Relaxed structures: F-43m AlP(100) on Fm-3m MgS(100)

8 cells of AlP(100) on 9 of MgS(100), with [001] along [011]; the film is strained by +0.6% and +0.6% in the plane and −0.5% along its normal. The learned potential PET-MAD placed the film on the substrate, for up to three pairs of terminations. DFT then relaxed up to 6 Å on each side of the interface, with the rest of the substrate held and the rest of the film rigid, and the same atoms of each slab alone.

The interface (56 Al, 63 Mg, 56 P and 63 S atoms), relaxed in r2SCAN+rVV10:
238
Lattice="10.9889 0 0 0 10.9889 0 0 0 50.4" pbc="T T F"
S 1.83 1.828 7.663
S 5.493 1.828 7.663
S 9.156 1.828 7.663
S 1.83 5.491 7.663
S 5.493 5.491 7.663
S 9.156 5.491 7.663
S 1.83 9.153 7.663
S 5.493 9.153 7.663
S 9.156 9.153 7.663
Mg 3.66 -0.001 7.846
Mg 7.323 -0.001 7.846
Mg 10.986 -0.001 7.846
Mg 3.66 3.662 7.846
Mg 7.323 3.662 7.846
Mg 10.986 3.662 7.846
Mg 3.66 7.325 7.846
Mg 7.323 7.325 7.846
Mg 10.986 7.325 7.846
Mg 1.831 1.831 10.274
Mg 5.494 1.831 10.274
Mg 9.157 1.831 10.274
Mg 1.831 5.494 10.274
Mg 5.494 5.494 10.274
Mg 9.157 5.494 10.274
Mg 1.831 9.156 10.274
Mg 5.494 9.156 10.274
Mg 9.157 9.156 10.274
S -0.001 3.66 10.354
S 3.662 3.66 10.354
S 7.325 3.66 10.354
S -0.001 7.323 10.354
S 3.662 7.323 10.354
S 7.325 7.323 10.354
S -0.001 10.986 10.354
S 3.662 10.986 10.354
S 7.325 10.986 10.354
Mg 0 0 12.918
Mg 3.663 0 12.918
Mg 7.326 0 12.918
S 1.831 1.831 12.918
S 5.494 1.831 12.918
S 9.157 1.831 12.918
Mg 0 3.663 12.918
Mg 3.663 3.663 12.918
Mg 7.326 3.663 12.918
S 1.831 5.494 12.918
S 5.494 5.494 12.918
S 9.157 5.494 12.918
Mg 0 7.326 12.918
Mg 3.663 7.326 12.918
Mg 7.326 7.326 12.918
S 1.831 9.157 12.918
S 5.494 9.157 12.918
S 9.157 9.157 12.918
S 0 0 15.508
S 3.663 0 15.508
S 7.326 0 15.508
Mg 1.831 1.831 15.508
Mg 5.494 1.831 15.508
Mg 9.157 1.831 15.508
S 0 3.663 15.508
S 3.663 3.663 15.508
S 7.326 3.663 15.508
Mg 1.831 5.494 15.508
Mg 5.494 5.494 15.508
Mg 9.157 5.494 15.508
S 0 7.326 15.508
S 3.663 7.326 15.508
S 7.326 7.326 15.508
Mg 1.831 9.157 15.508
Mg 5.494 9.157 15.508
Mg 9.157 9.157 15.508
Mg 0 0 18.098
Mg 3.663 0 18.098
Mg 7.326 0 18.098
S 1.831 1.831 18.098
S 5.494 1.831 18.098
S 9.157 1.831 18.098
Mg 0 3.663 18.098
Mg 3.663 3.663 18.098
Mg 7.326 3.663 18.098
S 1.831 5.494 18.098
S 5.494 5.494 18.098
S 9.157 5.494 18.098
Mg 0 7.326 18.098
Mg 3.663 7.326 18.098
Mg 7.326 7.326 18.098
S 1.831 9.157 18.098
S 5.494 9.157 18.098
S 9.157 9.157 18.098
Mg 9.213 1.778 20.636
S 7.382 3.608 20.635
S 3.654 3.655 20.645
Mg 5.495 5.496 20.62
S 7.336 7.336 20.645
S 3.608 7.383 20.635
Mg 1.777 9.213 20.636
S 0.001 0.001 20.733
Mg 1.826 1.827 20.695
Mg 5.475 1.819 20.712
Mg 1.819 5.475 20.712
Mg 9.171 5.516 20.712
Mg 5.516 9.171 20.712
Mg 9.163 9.164 20.695
S 7.372 0.004 20.776
S 10.986 3.619 20.776
S 0.003 7.372 20.775
S 3.618 10.987 20.775
Mg 7.244 3.747 23.069
S 5.495 5.496 23.094
Mg 3.746 7.245 23.069
S 5.519 1.89 23.236
S 1.89 5.52 23.236
S 9.101 5.472 23.236
S 5.472 9.101 23.236
Mg 3.784 3.784 23.264
Mg 7.207 7.207 23.266
Mg 7.187 0.044 23.439
Mg 10.947 3.805 23.44
Mg 0.043 7.188 23.438
Mg 3.804 10.948 23.439
S 1.98 1.98 23.495
S 9.012 9.012 23.494
S 9.259 1.734 23.619
S 1.734 9.259 23.618
Mg 0.004 0.004 24.59
Al 2.523 2.523 25.672
Al 8.472 8.472 25.672
Al 8.64 2.355 25.751
Al 2.355 8.64 25.751
P 4.088 4.089 26.136
P 6.907 6.906 26.136
P 6.84 1.115 26.313
P 9.88 4.154 26.313
P 1.115 6.84 26.314
P 4.154 9.88 26.313
P 1.125 1.126 26.686
P 9.87 9.87 26.685
Al 5.479 2.696 27.573
Al 2.696 5.479 27.573
Al 8.299 5.515 27.573
Al 5.516 8.299 27.573
Al 8.224 0.046 27.909
Al 10.949 2.772 27.91
Al 0.046 8.224 27.91
Al 2.772 10.95 27.91
P 6.861 4.133 28.945
P 4.133 6.863 28.943
P 4.167 1.42 29.118
P 1.419 4.167 29.117
P 9.575 6.829 29.116
P 6.83 9.576 29.116
P 9.58 1.416 29.256
P 1.417 9.579 29.256
Al 5.497 5.499 30.381
Al 0.004 0.004 30.514
Al 5.498 0.003 30.471
Al 2.761 2.761 30.471
Al 8.176 2.82 30.473
Al 0.003 5.498 30.471
Al 2.82 8.176 30.474
Al 8.235 8.235 30.471
P 1.377 1.378 31.83
P 6.871 1.378 31.83
P 4.124 4.125 31.83
P 9.618 4.125 31.83
P 1.377 6.872 31.83
P 6.871 6.872 31.83
P 4.124 9.619 31.83
P 9.618 9.619 31.83
Al 2.75 0.004 33.188
Al 8.245 0.004 33.188
Al 0.003 2.751 33.188
Al 5.498 2.751 33.188
Al 2.75 5.498 33.188
Al 8.245 5.498 33.188
Al 0.003 8.246 33.188
Al 5.498 8.246 33.188
P 4.124 1.378 34.547
P 9.618 1.378 34.547
P 1.377 4.125 34.547
P 6.871 4.125 34.547
P 4.124 6.872 34.547
P 9.618 6.872 34.547
P 1.377 9.619 34.547
P 6.871 9.619 34.547
Al 0.003 0.004 35.906
Al 5.498 0.004 35.906
Al 2.75 2.751 35.906
Al 8.245 2.751 35.906
Al 0.003 5.498 35.906
Al 5.498 5.498 35.906
Al 2.75 8.246 35.906
Al 8.245 8.246 35.906
P 1.377 1.378 37.265
P 6.871 1.378 37.265
P 4.124 4.125 37.265
P 9.618 4.125 37.265
P 1.377 6.872 37.265
P 6.871 6.872 37.265
P 4.124 9.619 37.265
P 9.618 9.619 37.265
Al 2.754 0.006 38.636
Al 8.248 0.006 38.636
Al 0.007 2.754 38.61
Al 5.502 2.754 38.61
Al 2.754 5.501 38.636
Al 8.248 5.501 38.636
Al 0.007 8.248 38.61
Al 5.502 8.248 38.61
P 4.138 1.394 39.98
P 9.632 1.394 39.98
P 1.365 4.117 39.976
P 6.86 4.117 39.976
P 4.138 6.888 39.98
P 9.632 6.888 39.98
P 1.365 9.611 39.976
P 6.86 9.611 39.976
Al 0.006 0.008 41.362
Al 5.5 0.008 41.362
Al 2.752 2.757 41.36
Al 8.246 2.757 41.36
Al 0.006 5.503 41.362
Al 5.5 5.503 41.362
Al 2.752 8.252 41.36
Al 8.246 8.252 41.36
Al 5.487 2.753 42.714
Al 10.981 2.753 42.714
Al 5.487 8.248 42.714
Al 10.981 8.248 42.714
P 1.544 1.216 42.762
P 7.038 1.216 42.762
P 3.951 4.303 42.76
P 9.446 4.303 42.76
P 1.544 6.711 42.762
P 7.038 6.711 42.762
P 3.951 9.798 42.76
P 9.446 9.798 42.76

The strained slab of F-43m AlP(100) alone (56 Al and 56 P atoms), relaxed in r2SCAN+rVV10:
112
Lattice="10.9889 0 0 0 10.9889 0 0 0 30.24" pbc="T T F"
P 1.204 1.199 6.89
P 6.698 1.2 6.889
Al 2.753 2.748 6.877
Al 8.248 2.748 6.883
P 4.302 4.297 6.888
P 9.796 4.298 6.887
P 1.204 6.693 6.889
P 6.698 6.695 6.89
Al 2.753 8.241 6.882
Al 8.248 8.243 6.877
P 4.302 9.791 6.886
P 9.797 9.792 6.888
Al 2.756 0.003 8.302
Al 8.248 0.003 8.302
Al 0.008 2.752 8.302
Al 5.502 2.75 8.302
Al 2.754 5.497 8.302
Al 8.25 5.498 8.302
Al 0.008 8.245 8.302
Al 5.502 8.246 8.302
P 4.121 1.385 9.686
P 9.616 1.385 9.684
P 1.389 4.117 9.686
P 6.884 4.117 9.685
P 4.121 6.879 9.684
P 9.616 6.88 9.686
P 1.389 9.611 9.685
P 6.884 9.611 9.686
Al 0.007 0.002 11.036
Al 5.501 0.003 11.037
Al 0.007 5.497 11.037
Al 5.501 5.497 11.036
Al 2.754 2.75 11.051
Al 8.248 2.75 11.05
Al 2.754 8.244 11.05
Al 8.248 8.244 11.051
P 1.381 1.375 12.403
P 6.875 1.375 12.403
P 4.128 4.123 12.403
P 9.622 4.123 12.403
P 1.381 6.87 12.403
P 6.875 6.87 12.403
P 4.128 9.617 12.403
P 9.622 9.617 12.403
Al 2.754 0.002 13.762
Al 8.249 0.002 13.762
Al 0.007 2.749 13.762
Al 5.502 2.749 13.762
Al 2.754 5.496 13.762
Al 8.249 5.496 13.762
Al 0.007 8.243 13.762
Al 5.502 8.243 13.762
P 4.128 1.375 15.12
P 9.622 1.375 15.12
P 1.381 4.123 15.12
P 6.875 4.123 15.12
P 4.128 6.87 15.12
P 9.622 6.87 15.12
P 1.381 9.617 15.12
P 6.875 9.617 15.12
Al 0.007 0.002 16.479
Al 5.502 0.002 16.479
Al 2.754 2.749 16.479
Al 8.249 2.749 16.479
Al 0.007 5.496 16.479
Al 5.502 5.496 16.479
Al 2.754 8.243 16.479
Al 8.249 8.243 16.479
P 1.381 1.375 17.838
P 6.875 1.375 17.838
P 4.128 4.123 17.838
P 9.622 4.123 17.838
P 1.381 6.87 17.838
P 6.875 6.87 17.838
P 4.128 9.617 17.838
P 9.622 9.617 17.838
Al 2.758 0.004 19.209
Al 8.252 0.004 19.209
Al 0.011 2.751 19.183
Al 5.506 2.751 19.183
Al 2.758 5.499 19.209
Al 8.252 5.499 19.209
Al 0.011 8.246 19.183
Al 5.506 8.246 19.183
P 1.369 4.115 20.549
P 6.864 4.115 20.549
P 1.369 9.609 20.549
P 6.864 9.609 20.549
P 4.142 1.392 20.553
P 9.636 1.392 20.553
P 4.142 6.886 20.553
P 9.636 6.886 20.553
Al 0.01 0.006 21.935
Al 5.504 0.006 21.935
Al 2.756 2.755 21.933
Al 8.25 2.755 21.933
Al 0.01 5.5 21.935
Al 5.504 5.5 21.935
Al 2.756 8.249 21.933
Al 8.25 8.249 21.933
P 1.548 1.214 23.335
P 7.043 1.214 23.335
Al 5.491 2.751 23.287
Al 10.985 2.751 23.287
P 3.955 4.301 23.333
P 9.45 4.301 23.333
P 1.548 6.708 23.335
P 7.043 6.708 23.335
Al 5.491 8.245 23.287
Al 10.985 8.245 23.287
P 3.955 9.796 23.333
P 9.45 9.796 23.333

The interface (56 Al, 63 Mg, 56 P and 63 S atoms), relaxed in r2SCAN+rVV10:
238
Lattice="10.9889 0 0 0 10.9889 0 0 0 51.2" pbc="T T F"
S 1.83 1.828 6.823
S 5.493 1.828 6.823
S 9.156 1.828 6.823
S 1.83 5.491 6.823
S 5.493 5.491 6.823
S 9.156 5.491 6.823
S 1.83 9.153 6.823
S 5.493 9.153 6.823
S 9.156 9.153 6.823
Mg 3.66 -0.001 7.006
Mg 7.323 -0.001 7.006
Mg 10.986 -0.001 7.006
Mg 3.66 3.662 7.006
Mg 7.323 3.662 7.006
Mg 10.986 3.662 7.006
Mg 3.66 7.325 7.006
Mg 7.323 7.325 7.006
Mg 10.986 7.325 7.006
Mg 1.831 1.831 9.434
Mg 5.494 1.831 9.434
Mg 9.157 1.831 9.434
Mg 1.831 5.494 9.434
Mg 5.494 5.494 9.434
Mg 9.157 5.494 9.434
Mg 1.831 9.156 9.434
Mg 5.494 9.156 9.434
Mg 9.157 9.156 9.434
S -0.001 3.66 9.514
S 3.662 3.66 9.514
S 7.325 3.66 9.514
S -0.001 7.323 9.514
S 3.662 7.323 9.514
S 7.325 7.323 9.514
S -0.001 10.986 9.514
S 3.662 10.986 9.514
S 7.325 10.986 9.514
Mg 0 0 12.078
Mg 3.663 0 12.078
Mg 7.326 0 12.078
S 1.831 1.831 12.078
S 5.494 1.831 12.078
S 9.157 1.831 12.078
Mg 0 3.663 12.078
Mg 3.663 3.663 12.078
Mg 7.326 3.663 12.078
S 1.831 5.494 12.078
S 5.494 5.494 12.078
S 9.157 5.494 12.078
Mg 0 7.326 12.078
Mg 3.663 7.326 12.078
Mg 7.326 7.326 12.078
S 1.831 9.157 12.078
S 5.494 9.157 12.078
S 9.157 9.157 12.078
S 0 0 14.668
S 3.663 0 14.668
S 7.326 0 14.668
Mg 1.831 1.831 14.668
Mg 5.494 1.831 14.668
Mg 9.157 1.831 14.668
S 0 3.663 14.668
S 3.663 3.663 14.668
S 7.326 3.663 14.668
Mg 1.831 5.494 14.668
Mg 5.494 5.494 14.668
Mg 9.157 5.494 14.668
S 0 7.326 14.668
S 3.663 7.326 14.668
S 7.326 7.326 14.668
Mg 1.831 9.157 14.668
Mg 5.494 9.157 14.668
Mg 9.157 9.157 14.668
Mg 0 0 17.258
Mg 3.663 0 17.258
Mg 7.326 0 17.258
S 1.831 1.831 17.258
S 5.494 1.831 17.258
S 9.157 1.831 17.258
Mg 0 3.663 17.258
Mg 3.663 3.663 17.258
Mg 7.326 3.663 17.258
S 1.831 5.494 17.258
S 5.494 5.494 17.258
S 9.157 5.494 17.258
Mg 0 7.326 17.258
Mg 3.663 7.326 17.258
Mg 7.326 7.326 17.258
S 1.831 9.157 17.258
S 5.494 9.157 17.258
S 9.157 9.157 17.258
Mg 5.469 9.139 19.684
S 10.979 0.006 19.826
Mg 5.485 1.847 19.835
S 7.33 3.684 19.835
S 3.691 10.944 19.832
S 7.269 10.942 19.821
Mg 1.824 1.853 19.902
Mg 9.169 1.856 19.897
S 0.002 3.67 19.894
S 3.658 3.678 19.87
Mg 5.472 5.495 19.907
Mg 9.185 5.475 19.937
S 10.972 7.317 19.894
S 3.684 7.358 19.9
S 7.282 7.351 19.856
Mg 1.811 9.147 19.889
Mg 9.156 9.158 19.864
Mg 1.815 5.489 19.966
Mg 3.607 0.054 22.335
Mg 7.41 0.119 22.308
S 5.519 1.765 22.339
Mg 7.397 7.242 22.346
Mg 10.986 0.008 22.364
Mg 7.296 3.669 22.379
S 1.851 9.189 22.429
S 9.024 9.194 22.396
S 1.867 1.794 22.451
S 9.136 1.826 22.457
Mg 3.669 3.64 22.5
S 5.502 5.57 22.487
Mg 3.569 7.272 22.494
Mg 10.953 7.342 22.545
Mg 0.016 3.634 22.625
S 1.834 5.498 22.573
S 9.134 5.48 22.588
S 5.447 9.232 23.226
P 4.33 8.57 24.992
P 5.134 3.258 25.07
P 10.81 8.642 25.053
P 0.211 3.048 25.158
Al 1.287 1.393 26.389
Al 3.213 10.357 26.353
Al 9.757 3.922 26.588
Al 5.829 7.682 26.599
Al 9.589 9.576 26.647
Al 6.029 2.045 26.688
Al 3.922 4.102 26.733
Al 0.723 7.502 26.735
P 7.723 8.572 27.726
P 5.01 0.273 27.808
P 10.597 0.319 27.839
P 7.877 3.044 27.786
P 10.562 5.773 27.836
P 5.01 5.882 27.859
P 2.412 8.602 27.885
P 2.311 2.977 27.955
Al 9.198 1.65 29.211
Al 0.966 4.42 29.239
Al 6.501 4.473 29.158
Al 9.135 7.165 29.158
Al 0.943 9.925 29.23
Al 6.424 9.971 29.19
Al 3.745 1.68 29.273
Al 3.684 7.221 29.294
P 2.327 0.307 30.596
P 7.812 0.307 30.574
P 5.127 3.1 30.568
P 10.552 3.053 30.58
P 2.318 5.81 30.597
P 7.818 5.82 30.57
P 10.531 8.533 30.552
P 5.099 8.581 30.595
Al 0.954 1.691 31.94
Al 6.448 1.691 31.94
Al 3.701 4.439 31.94
Al 9.195 4.439 31.94
Al 0.954 7.186 31.94
Al 6.448 7.186 31.94
Al 3.701 9.933 31.94
Al 9.195 9.933 31.94
P 5.074 0.318 33.298
P 10.569 0.318 33.298
P 2.327 3.065 33.298
P 7.822 3.065 33.298
P 5.074 5.812 33.298
P 10.569 5.812 33.298
P 2.327 8.559 33.298
P 7.822 8.559 33.298
Al 3.701 1.691 34.657
Al 9.195 1.691 34.657
Al 0.954 4.439 34.657
Al 6.448 4.439 34.657
Al 3.701 7.186 34.657
Al 9.195 7.186 34.657
Al 0.954 9.933 34.657
Al 6.448 9.933 34.657
P 2.327 0.318 36.016
P 7.822 0.318 36.016
P 5.074 3.065 36.016
P 10.569 3.065 36.016
P 2.327 5.812 36.016
P 7.822 5.812 36.016
P 5.074 8.559 36.016
P 10.569 8.559 36.016
Al 0.954 1.691 37.375
Al 6.448 1.691 37.375
Al 3.701 4.439 37.375
Al 9.195 4.439 37.375
Al 0.954 7.186 37.375
Al 6.448 7.186 37.375
Al 3.701 9.933 37.375
Al 9.195 9.933 37.375
P 5.075 0.317 38.708
P 10.569 0.317 38.708
P 2.325 3.069 38.747
P 7.819 3.069 38.747
P 5.075 5.811 38.708
P 10.569 5.811 38.708
P 2.325 8.563 38.747
P 7.819 8.563 38.747
Al 3.724 1.672 40.076
Al 9.218 1.672 40.076
Al 0.931 4.465 40.083
Al 6.426 4.465 40.083
Al 3.724 7.166 40.076
Al 9.218 7.166 40.076
Al 0.931 9.959 40.083
Al 6.426 9.959 40.083
P 2.328 0.325 41.45
P 7.822 0.325 41.45
P 5.071 3.065 41.451
P 10.566 3.065 41.451
P 2.328 5.82 41.45
P 7.822 5.82 41.45
P 5.071 8.559 41.451
P 10.566 8.559 41.451
Al 1.309 2.051 42.714
Al 6.804 2.051 42.714
Al 3.349 4.089 42.71
Al 8.843 4.089 42.71
Al 1.309 7.545 42.714
Al 6.804 7.545 42.714
Al 3.349 9.583 42.71
Al 8.843 9.583 42.71
P 2.3 3.102 44.403
P 7.795 3.102 44.403
P 2.3 8.596 44.403
P 7.795 8.596 44.403

The strained slab of F-43m AlP(100) alone (56 Al and 56 P atoms), relaxed in r2SCAN+rVV10:
112
Lattice="10.9889 0 0 0 10.9889 0 0 0 33.6" pbc="T T F"
P 5.035 3.057 7.049
P 10.528 3.059 7.049
P 5.037 8.55 7.049
P 10.53 8.554 7.05
Al 6.067 2.048 8.716
Al 0.571 2.05 8.715
Al 4.027 4.088 8.717
Al 9.52 4.09 8.716
Al 0.573 7.545 8.716
Al 6.068 7.542 8.715
Al 4.028 9.582 8.716
Al 9.522 9.585 8.717
P 5.049 0.319 9.988
P 10.544 0.322 9.988
P 2.298 3.069 9.988
P 7.793 3.07 9.987
P 5.049 5.814 9.987
P 10.543 5.816 9.987
P 2.3 8.565 9.988
P 7.794 8.564 9.987
Al 3.659 1.679 11.363
Al 9.152 1.68 11.364
Al 0.94 4.457 11.367
Al 6.435 4.456 11.367
Al 3.659 7.173 11.364
Al 9.152 7.174 11.364
Al 0.941 9.95 11.367
Al 6.436 9.95 11.366
P 2.301 0.32 12.735
P 7.796 0.32 12.735
P 5.048 3.066 12.714
P 10.542 3.066 12.713
P 2.301 5.814 12.735
P 7.795 5.814 12.735
P 5.047 8.561 12.713
P 10.542 8.56 12.714
Al 0.927 1.692 14.083
Al 6.421 1.692 14.083
Al 3.674 4.439 14.083
Al 9.168 4.439 14.083
Al 0.927 7.186 14.083
Al 6.421 7.186 14.083
Al 3.674 9.934 14.083
Al 9.168 9.934 14.083
P 5.047 0.318 15.441
P 10.542 0.318 15.441
P 2.3 3.066 15.441
P 7.795 3.066 15.441
P 5.047 5.813 15.441
P 10.542 5.813 15.441
P 2.3 8.56 15.441
P 7.795 8.56 15.441
Al 3.674 1.692 16.8
Al 9.168 1.692 16.8
Al 0.927 4.439 16.8
Al 6.421 4.439 16.8
Al 3.674 7.186 16.8
Al 9.168 7.186 16.8
Al 0.927 9.934 16.8
Al 6.421 9.934 16.8
P 2.3 0.318 18.159
P 7.795 0.318 18.159
P 5.047 3.066 18.159
P 10.542 3.066 18.159
P 2.3 5.813 18.159
P 7.795 5.813 18.159
P 5.047 8.56 18.159
P 10.542 8.56 18.159
Al 0.927 1.692 19.518
Al 6.421 1.692 19.518
Al 3.674 4.439 19.518
Al 9.168 4.439 19.518
Al 0.927 7.186 19.518
Al 6.421 7.186 19.518
Al 3.674 9.934 19.518
Al 9.168 9.934 19.518
P 5.047 0.317 20.851
P 10.542 0.317 20.851
P 2.297 3.069 20.89
P 7.792 3.069 20.89
P 5.047 5.812 20.851
P 10.542 5.812 20.851
P 2.297 8.563 20.89
P 7.792 8.563 20.89
Al 3.696 1.673 22.219
Al 9.191 1.673 22.219
Al 0.904 4.465 22.226
Al 6.398 4.465 22.226
Al 3.696 7.167 22.219
Al 9.191 7.167 22.219
Al 0.904 9.96 22.226
Al 6.398 9.96 22.226
P 2.301 0.326 23.593
P 7.795 0.326 23.593
P 5.044 3.065 23.594
P 10.539 3.065 23.594
P 2.301 5.82 23.593
P 7.795 5.82 23.593
P 5.044 8.56 23.594
P 10.539 8.56 23.594
Al 1.282 2.051 24.858
Al 6.777 2.051 24.858
Al 3.321 4.089 24.854
Al 8.816 4.089 24.854
Al 1.282 7.546 24.858
Al 6.777 7.546 24.858
Al 3.321 9.584 24.854
Al 8.816 9.584 24.854
P 2.273 3.102 26.546
P 7.767 3.102 26.546
P 2.273 8.597 26.546
P 7.767 8.597 26.546
